Relaxed structures: amorphous Ni60P20W20

A learned potential made each cell by melting and quenching, and DFT then relaxed it at 0 K.

A cell of the glass, with its volume free (Ni60P20W20), relaxed in r2SCAN:
100
Lattice="10.5736 0 0 0 10.5736 0 0 0 10.5736" pbc="T T T"
Ni 4.274 3.941 0.005
Ni 7.962 1.691 0.179
Ni 10.384 3.109 0.214
Ni 6.691 3.747 0.338
P 8.776 4.518 0.261
Ni 1.755 4.501 0.392
P 5.567 5.608 0.549
Ni 7.733 8.197 0.525
Ni 3.988 0.078 0.721
Ni 10.119 6.064 1.05
Ni 3.521 6.342 0.967
Ni 10.22 8.787 1.069
W 10.057 0.957 1.408
P 3.832 2.225 1.41
Ni 7.686 5.987 1.474
Ni 1.625 2.05 1.636
P 3.776 8.472 1.743
Ni 7.991 10.252 1.7
W 6.069 1.355 1.758
Ni 5.808 9.259 1.842
Ni 1.541 7.29 1.916
W 1.734 9.824 1.993
Ni 8.61 3.433 2.134
Ni 5.576 6.873 2.306
Ni 0.448 4.109 2.547
W 4.762 4.12 2.534
P 2.449 5.072 2.451
W 7.858 8.045 3.044
P 10.406 7.72 3.144
Ni 9.873 9.894 3.238
Ni 9.27 5.862 3.429
Ni 8.441 1.418 3.456
P 6.748 2.915 3.456
Ni 6.957 5.144 3.475
Ni 4.016 9.989 3.54
Ni 2.73 2.75 3.609
Ni 3.464 7.201 3.594
Ni 0.227 1.979 3.737
Ni 6.615 10.358 3.802
P 2.076 0.636 3.918
Ni 1.174 5.954 4.041
Ni 5.021 1.777 4.292
Ni 5.729 8.168 4.359
P 5.313 6.107 4.509
Ni 1.473 8.457 4.518
Ni 3.438 4.927 4.648
W 8.602 3.771 4.787
P 0.409 4.008 4.812
P 8.628 10.391 4.966
Ni 9.531 8.349 5.175
Ni 7.643 6.7 5.265
Ni 0.475 10.527 5.309
P 5.083 10.385 5.509
Ni 7.04 1.307 5.647
P 3.71 2.957 5.598
P 2.392 6.786 5.619
W 5.897 4.077 5.69
Ni 9.998 5.872 5.846
Ni 9.459 1.58 5.929
Ni 2.952 10.567 5.876
W 1.469 2.174 6.094
Ni 3.979 8.278 6.116
W 6.984 9.138 6.273
Ni 1.614 4.801 6.567
P 0.506 8.925 6.753
Ni 5.065 1.689 6.917
P 7.794 2.832 6.945
Ni 3.907 5.816 6.853
Ni 10.016 3.646 6.959
Ni 8.041 5.098 7.106
W 6.107 6.82 7.289
Ni 9.111 9.931 7.284
Ni 1.232 7 7.544
W 9.024 7.392 7.516
Ni 0.583 0.525 7.745
Ni 2.385 9.271 7.909
W 3.495 3.487 7.967
Ni 2.968 1.025 8.121
W 4.999 9.912 8.131
Ni 7.222 0.948 8.218
W 5.969 4.033 8.323
P 3.829 7.773 8.303
Ni 1.035 2.945 8.577
Ni 7.268 8.819 8.711
W 10.106 5.323 8.849
P 1.984 5.142 8.854
Ni 8.461 3.279 8.961
Ni 0.327 8.815 8.996
P 9.901 1.644 9.215
Ni 4.221 5.864 9.198
W 7.346 6.176 9.452
W 5.174 1.782 9.566
W 8.97 10.158 9.848
P 9.533 7.48 9.998
Ni 2.716 2.24 10.121
Ni 1.299 6.833 10.078
W 1.39 0.216 10.184
W 5.375 8.03 10.201
Ni 2.789 8.686 10.291
Ni 6.421 10.345 10.329

A cell of the glass, with its volume free (Ni60P20W20), relaxed in r2SCAN:
100
Lattice="10.6271 0 0 0 10.6271 0 0 0 10.6271" pbc="T T T"
W 1.326 0.622 0.03
Ni 8.823 9.931 0.093
Ni 7.025 2.437 0.244
Ni 3.756 7.01 0.329
Ni 4.005 10.242 0.352
P 0.049 8.853 0.475
Ni 3.887 4.472 0.655
Ni 6.451 10.525 0.658
Ni 9.871 1.888 0.82
W 7.976 5.267 0.916
Ni 7.355 7.736 0.884
W 1.866 2.999 1.336
Ni 0.029 5.26 1.275
W 4.345 2.015 1.429
Ni 1.342 7.375 1.504
Ni 5.678 5.965 1.586
P 8.204 0.737 1.674
P 2.995 8.738 1.656
P 6.009 3.808 1.751
P 2.256 5.465 1.775
Ni 5.191 8.5 1.905
Ni 10.449 10.453 1.993
Ni 9.569 7.763 2.229
P 10.204 3.432 2.349
W 2.475 0.386 2.379
Ni 8.078 2.869 2.458
Ni 7.605 9.555 2.775
Ni 5.168 0.054 2.869
Ni 7.273 7.035 3.14
W 4.032 4.634 3.305
Ni 0.701 1.81 3.353
W 9.321 5.496 3.369
P 4.831 6.956 3.387
Ni 1.203 8.973 3.375
Ni 5.69 2.41 3.521
Ni 1.315 4.409 3.561
Ni 3.074 2.364 3.818
Ni 2.451 6.793 3.769
Ni 8.868 0.763 3.89
W 6.932 4.571 4.031
W 3.572 9.053 4.123
P 8.769 8.345 4.253
P 6.718 0.452 4.361
Ni 0.082 7.174 4.436
Ni 9.539 3.072 4.469
W 6.106 8.687 4.765
Ni 2.038 0.284 4.899
Ni 4.59 1.004 5.168
Ni 5.488 6.103 5.197
Ni 10.293 9.547 5.201
P 10.568 1.118 5.284
Ni 0.066 4.964 5.525
Ni 8.053 6.668 5.511
W 7.274 2.407 5.648
W 4.605 3.598 5.647
W 1.588 2.867 5.83
W 2.591 5.309 5.759
Ni 1.723 8.546 5.844
P 8.63 4.543 5.892
Ni 3.808 7.466 6.113
Ni 6.525 10.552 6.544
Ni 8.981 0.563 6.59
W 4.085 9.81 6.628
Ni 8.448 8.704 6.711
Ni 6.763 5.02 6.837
Ni 10.46 7.093 6.782
Ni 0.941 0.226 7.193
W 9.881 2.911 7.177
W 6.109 7.76 7.209
Ni 4.565 5.672 7.416
P 6.067 3.164 7.593
Ni 4.625 1.56 7.674
Ni 3.157 3.729 7.814
Ni 0.931 4.673 7.767
P 2.038 8.996 7.935
Ni 2.285 6.721 8.003
P 1.895 1.94 8.092
W 8.43 6.365 8.118
Ni 7.533 1.687 8.269
P 8.16 10.226 8.352
W 10.317 8.877 8.624
Ni 4.088 8.2 8.744
Ni 3.061 0.097 8.774
Ni 5.756 10.118 8.807
P 0.265 6.47 8.869
Ni 9.917 0.885 8.993
Ni 7.491 4.145 9.016
Ni 7.658 8.387 9.229
P 3.745 5.474 9.331
Ni 5.136 3.609 9.437
Ni 0.671 2.896 9.623
Ni 9.748 4.764 9.59
W 6.144 6.251 9.587
P 8.985 2.747 9.67
P 5.241 1.336 9.894
Ni 3.104 2.324 9.863
Ni 1.728 5.289 10.125
Ni 2.045 8.831 10.153
P 5.621 8.517 10.343
Ni 9.486 7.054 10.473

A cell of the glass, with its volume free (Ni60P20W20), relaxed in r2SCAN:
100
Lattice="10.5688 0 0 0 10.5688 0 0 0 10.5688" pbc="T T T"
Ni 4.973 8.108 0.13
Ni 2.718 1.331 0.291
W 3.386 3.984 0.49
W 2.958 6.595 0.453
Ni 5.116 1.621 0.606
Ni 8.307 2.572 0.836
W 0.479 2.667 0.911
P 6.177 3.453 0.868
Ni 8.884 8.727 0.95
P 0.428 6.62 1.038
P 7.94 6.629 0.972
Ni 2.82 9.329 1.077
P 5.103 9.94 1.3
Ni 9.26 4.841 1.441
W 5.519 5.743 1.39
Ni 7.025 0.313 1.759
Ni 6.677 8.227 1.93
Ni 9.441 0.383 1.978
Ni 1.099 4.856 2.107
Ni 0.376 8.996 2.159
P 2.827 2.466 2.267
W 1.3 0.577 2.403
Ni 3.92 0.556 2.668
Ni 4.749 3.37 2.741
Ni 9.668 7.033 2.677
Ni 1.71 7.175 2.736
W 4.2 7.8 2.717
Ni 3.333 5.404 2.839
Ni 9.576 2.601 2.921
W 7.28 3.685 3.14
Ni 7.594 6.082 3.068
P 7.918 1.288 3.473
Ni 1.193 2.976 3.626
Ni 2.42 9.292 3.702
W 8.628 9.298 3.697
Ni 5.878 9.79 3.687
W 9.762 4.835 3.98
P 6.553 7.778 4.148
Ni 5.787 1.536 4.196
P 1.678 5.07 4.248
W 5.292 5.754 4.26
W 10.285 0.716 4.636
Ni 2.347 1.215 4.682
W 0.244 8.192 4.667
P 3.985 10.404 4.813
Ni 3.258 3.618 4.933
Ni 2.818 6.867 4.857
P 5.501 3.449 4.959
Ni 8.777 2.779 5.262
W 8.631 6.889 5.342
Ni 4.679 8.338 5.369
Ni 7.696 0.539 5.451
Ni 7.187 4.57 5.866
Ni 0.684 5.938 5.95
Ni 7.068 8.902 5.948
Ni 1.431 9.92 5.866
W 0.784 3.026 6.105
Ni 5.449 0.018 6.342
P 9.4 4.742 6.368
Ni 9.468 9.554 6.431
Ni 6.156 6.699 6.617
Ni 4.751 4.693 6.741
P 1.803 7.747 6.714
Ni 6.191 2.379 6.821
P 9.059 1.358 6.94
W 3.336 1.401 7.027
P 2.796 3.792 7.079
Ni 3.759 6.91 7.191
Ni 3.365 9.425 7.156
Ni 0.515 0.919 7.4
Ni 10.028 7.391 7.443
P 7.973 8.089 7.694
Ni 8.497 3.384 7.85
Ni 8.067 5.866 7.883
Ni 7.655 10.541 7.954
P 6.458 4.222 8.14
Ni 0.06 4.742 8.121
W 5.472 8.548 8.145
Ni 0.995 9.196 8.176
P 5.649 0.746 8.363
Ni 1.388 6.732 8.605
P 2.205 0.296 8.826
Ni 2.924 5.048 8.774
W 4.397 2.907 8.91
W 1.515 2.724 9
Ni 9.312 9.102 9.142
Ni 9.422 1.659 9.219
W 5.139 5.975 9.216
Ni 3.13 8.209 9.211
Ni 6.853 2.253 9.432
Ni 4.154 10.377 9.585
Ni 7.262 7.589 9.716
P 9.568 3.852 9.85
Ni 9.585 6.47 9.913
Ni 7.498 4.821 10.14
Ni 6.526 10.017 10.079
Ni 1.01 4.918 10.293
Ni 0.827 8.253 10.362
W 0.449 0.084 10.472
P 8.5 0.201 10.549

A cell of the glass, with its volume free (Ni60P20W20), relaxed in r2SCAN:
100
Lattice="10.5915 0 0 0 10.5915 0 0 0 10.5915" pbc="T T T"
P 6.828 3.269 0.133
Ni 2.89 3.89 0.131
W 1.045 7.884 0.192
Ni 1.851 1.584 0.307
Ni 5.903 5.232 0.288
Ni 5.789 7.781 0.432
Ni 8.729 1.914 0.503
Ni 0.16 3.404 0.478
Ni 3.602 6.528 0.624
Ni 5.792 1.523 0.836
P 3.256 8.711 0.775
P 7.694 6.74 1.034
W 8.499 4.559 1.32
W 1.475 5.465 1.34
Ni 3.808 0.225 1.405
P 6.063 10.032 1.379
Ni 1.588 10.066 1.642
P 4.373 4.706 1.751
Ni 7.533 8.601 1.983
Ni 9.974 9.273 2.024
Ni 10.507 1.248 2.136
Ni 3.891 2.68 2.134
P 1.622 2.954 2.051
W 10 6.764 2.114
Ni 7.913 0.488 2.24
Ni 2.007 7.911 2.633
W 4.681 8.506 2.742
W 6.391 3.361 2.79
W 6.052 6.204 2.817
P 8.836 2.518 2.853
Ni 10.386 4.109 2.938
Ni 3.423 6.102 3.072
W 5.225 0.908 3.445
W 2.389 1.172 3.526
P 1.121 5.928 3.72
P 1.15 9.655 3.739
Ni 8.337 5.6 3.779
Ni 8.775 8.101 3.891
Ni 6.944 9.712 4.036
Ni 1.996 3.862 4.078
W 9.484 10.38 4.207
Ni 7.674 1.521 4.449
Ni 10.558 2.099 4.581
W 4.363 4.385 4.575
Ni 0.465 7.758 4.598
Ni 8.719 3.596 4.894
P 7.123 7.186 4.927
Ni 4.927 7.083 4.954
P 4.959 9.47 4.969
Ni 2.829 8.913 5.066
P 5.763 2.454 5.262
Ni 2.584 6.352 5.296
Ni 0.081 4.897 5.359
Ni 1.151 0.234 5.71
W 6.561 4.825 5.657
W 3.716 0.965 5.786
P 1.783 2.404 5.789
Ni 9.188 6.789 5.809
Ni 6.362 0.393 6.132
Ni 9.241 0.715 6.398
W 7.897 8.984 6.384
Ni 10.322 9.015 6.427
Ni 2.095 4.326 6.803
W 7.657 2.592 6.87
Ni 0.834 6.693 6.88
Ni 4.669 3.202 7.016
Ni 10.496 2.886 7.122
Ni 8.703 4.861 7.059
P 2.717 7.749 7.101
W 4.346 5.896 7.174
Ni 6.972 6.708 7.214
W 5.16 8.763 7.236
Ni 2.859 9.918 7.449
Ni 4.832 0.846 8.035
P 0.135 4.962 8.018
Ni 0.666 0.349 8.073
W 9.434 7.199 8.186
P 6.935 10.446 8.249
Ni 2.567 2.107 8.321
Ni 6.496 4.432 8.333
Ni 1.033 8.534 8.448
Ni 9.227 9.551 8.54
P 3.335 4.269 8.615
Ni 9.097 1.292 8.754
Ni 7.098 8.367 8.955
Ni 6.851 1.865 9.07
Ni 1.926 5.93 9.104
P 5.564 6.726 9.073
P 0.451 2.184 9.249
W 8.869 3.685 9.249
Ni 3.605 7.914 9.195
Ni 4.873 3.066 9.562
Ni 7.818 6.033 9.587
Ni 2.432 10.114 9.794
Ni 5.19 9.913 9.873
P 3.904 1.208 10.001
Ni 10.246 5.694 10.173
Ni 7.767 10.323 10.4
Ni 9.107 8.112 10.524
W 10.415 10.435 10.503

A cell of the glass, with its volume free (Ni60P20W20), relaxed in r2SCAN:
100
Lattice="10.5774 0 0 0 10.5774 0 0 0 10.5774" pbc="T T T"
W 6.744 3.932 0.027
Ni 8.266 6.119 0.049
Ni 9.245 8.258 0.09
Ni 5.117 1.826 0.192
W 2.455 8.968 0.201
Ni 8.493 10.503 0.322
P 0.005 0.723 0.425
Ni 0.729 2.977 0.525
Ni 6.885 8.232 0.556
Ni 8.977 2.29 0.74
Ni 2.554 4.428 0.722
Ni 0.247 5.627 0.713
P 4.534 5.396 0.774
Ni 2.845 1.417 0.916
Ni 4.58 7.645 0.905
P 0.54 7.748 0.982
P 6.943 1.28 1.098
W 4.619 10.126 1.461
Ni 8.925 4.51 1.63
Ni 2.264 6.584 1.607
Ni 10.308 9.586 1.905
Ni 4.638 3.53 1.97
W 6.689 5.927 1.984
P 7.879 9.209 2.263
P 2.379 3.111 2.445
Ni 7.076 3.106 2.396
W 9.032 7.009 2.473
Ni 2.301 10.153 2.514
Ni 8.63 0.785 2.709
W 0.673 1.437 2.655
Ni 4.331 6.038 2.827
Ni 5.872 8.357 2.919
Ni 3.344 8.146 2.983
P 9.394 2.941 3.124
W 0.608 4.777 3.09
Ni 3.72 1.478 3.305
Ni 0.816 7.655 3.269
W 6.208 0.473 3.412
Ni 8.402 4.888 3.843
P 5.534 2.768 3.918
P 2.461 6.265 3.974
P 0.492 9.73 3.951
Ni 3.417 4.177 4.166
Ni 5.941 4.985 4.182
Ni 4.191 9.811 4.243
Ni 8.867 9.312 4.273
Ni 7.833 2.395 4.535
Ni 1.56 2.734 4.633
W 7.453 7.089 4.702
Ni 10.033 1.085 4.94
Ni 9.995 6.432 4.892
Ni 4.829 7.395 4.96
W 2.175 0.298 5.237
Ni 6.405 9.339 5.213
Ni 9.975 3.614 5.25
P 7.881 0.377 5.496
W 2.181 8.209 5.46
Ni 1.456 5.141 5.612
Ni 4.862 1.036 5.717
Ni 5.189 3.469 5.934
P 3.247 2.554 5.999
W 7.622 4.663 6.137
Ni 0.042 9.608 6.118
P 5.244 5.641 6.319
Ni 7.067 2.146 6.743
Ni 8.369 8.834 6.708
W 4.33 9.372 6.769
P 8.624 6.667 6.952
Ni 0.046 7.516 7.009
W 1.087 2.819 7.135
Ni 6.167 7.592 7.104
Ni 10.214 5.102 7.205
Ni 9.084 0.695 7.346
P 9.092 3.072 7.266
Ni 3.793 6.978 7.278
Ni 6.532 10.452 7.414
P 0.737 0.472 7.492
Ni 2.966 0.893 7.478
W 3.307 4.412 7.579
P 1.664 6.274 7.589
Ni 5.998 4.225 8.048
W 2.114 8.968 8.104
W 5.076 1.906 8.274
Ni 8.199 4.86 8.585
Ni 7.92 7.59 8.818
P 8.094 9.746 8.861
Ni 10.071 2.268 9.09
Ni 4.647 8.445 9.144
Ni 10.312 9.82 9.079
W 7.465 1.873 9.178
Ni 1.047 4.634 9.175
Ni 0.548 7.327 9.392
Ni 3.881 0.089 9.519
Ni 1.585 0.838 9.51
P 2.384 2.883 9.487
W 5.873 6.296 9.507
W 2.998 6.517 9.687
Ni 4.307 3.892 9.755
Ni 6.209 10.336 9.914
P 9.548 4.222 10.147

A cell of the glass, with its volume free (Ni60P20W20), relaxed in r2SCAN:
100
Lattice="10.599 0 0 0 10.599 0 0 0 10.599" pbc="T T T"
Ni 9.317 5.504 0.048
Ni 2.587 4.213 0.13
P 1.041 5.814 0.349
P 5.622 0.844 0.368
P 9.093 0.19 0.454
Ni 4.62 7.141 0.615
Ni 0.336 3.73 0.749
Ni 2.659 0.25 0.855
Ni 7.187 9.652 1.03
P 4.257 5.014 1.125
W 9.141 8.104 1.096
P 2.057 2.374 1.241
W 6.586 4.86 1.172
Ni 1.054 7.876 1.309
Ni 4.844 9.662 1.388
Ni 0.026 1.353 1.466
W 7.479 1.719 1.665
P 2.946 8.682 1.722
Ni 8.866 3.75 1.972
Ni 2.593 6.089 2.023
P 8.419 6.07 2.098
Ni 6.669 7.534 2.174
Ni 0 5.857 2.353
Ni 5.01 1.456 2.529
Ni 3.107 3.74 2.719
Ni 1.094 9.997 2.784
Ni 4.423 7.651 3
W 8.864 10.326 3.027
Ni 2.397 1.396 3.11
Ni 0.419 3.182 3.075
P 10.393 8.313 3.16
Ni 6.745 3.487 3.339
P 5.766 5.886 3.348
Ni 3.563 9.969 3.346
W 6.121 9.735 3.464
P 8.936 2.359 3.806
Ni 8.488 7.643 3.797
Ni 8.914 4.99 4.014
Ni 1.399 5.052 4.048
W 1.981 7.719 4.037
P 4.732 3.144 4.134
Ni 0.173 1.118 4.294
Ni 6.97 1.256 4.323
W 3.655 5.671 4.623
Ni 6.261 7.567 4.829
Ni 4.357 1.113 4.859
W 2.184 2.747 5.045
Ni 4.049 8.545 5.16
Ni 6.071 4.924 5.273
W 10.533 6.615 5.271
Ni 7.766 9.712 5.271
W 10.456 9.419 5.415
W 2.29 10.326 5.423
Ni 7.823 3.291 5.619
W 10.404 3.524 5.576
Ni 8.968 1.072 5.913
P 8.175 5.515 5.981
Ni 5.576 10.098 6.122
Ni 8.446 7.744 6.221
Ni 4.215 3.5 6.258
Ni 5.984 1.895 6.511
Ni 0.765 1.294 6.688
W 2.001 4.867 6.653
W 2.19 7.595 6.77
P 5.151 7.904 6.791
Ni 4.28 5.746 7.123
Ni 3.195 1.366 7.185
P 7.295 0.28 7.252
Ni 6.603 6.429 7.281
Ni 6.421 4.102 7.622
P 0.288 6.185 7.579
Ni 3.744 9.471 7.576
P 9.805 9.075 7.704
Ni 7.977 2.217 7.891
P 10.184 2.668 7.905
Ni 8.89 4.443 7.853
Ni 6.861 8.819 7.918
Ni 1.279 9.824 7.966
P 4.854 2.842 8.282
Ni 2.879 3.58 8.45
W 8.74 6.883 8.46
Ni 9.776 0.56 8.615
Ni 5.175 0.722 8.599
Ni 4.673 7.341 8.806
Ni 0.577 4.478 8.982
Ni 2.6 6.071 9.049
P 2.999 0.264 9.187
W 0.454 7.673 9.449
P 7.403 4.856 9.45
Ni 7.391 0.581 9.599
W 1.225 1.894 9.559
Ni 4.959 4.939 9.579
Ni 8.67 9.176 9.557
Ni 5.486 9.297 9.825
Ni 6.386 2.823 9.936
W 2.864 8.596 9.919
W 8.989 2.726 10.194
Ni 3.92 2.106 10.294
W 6.931 7.251 10.257
Ni 0.481 9.983 10.521
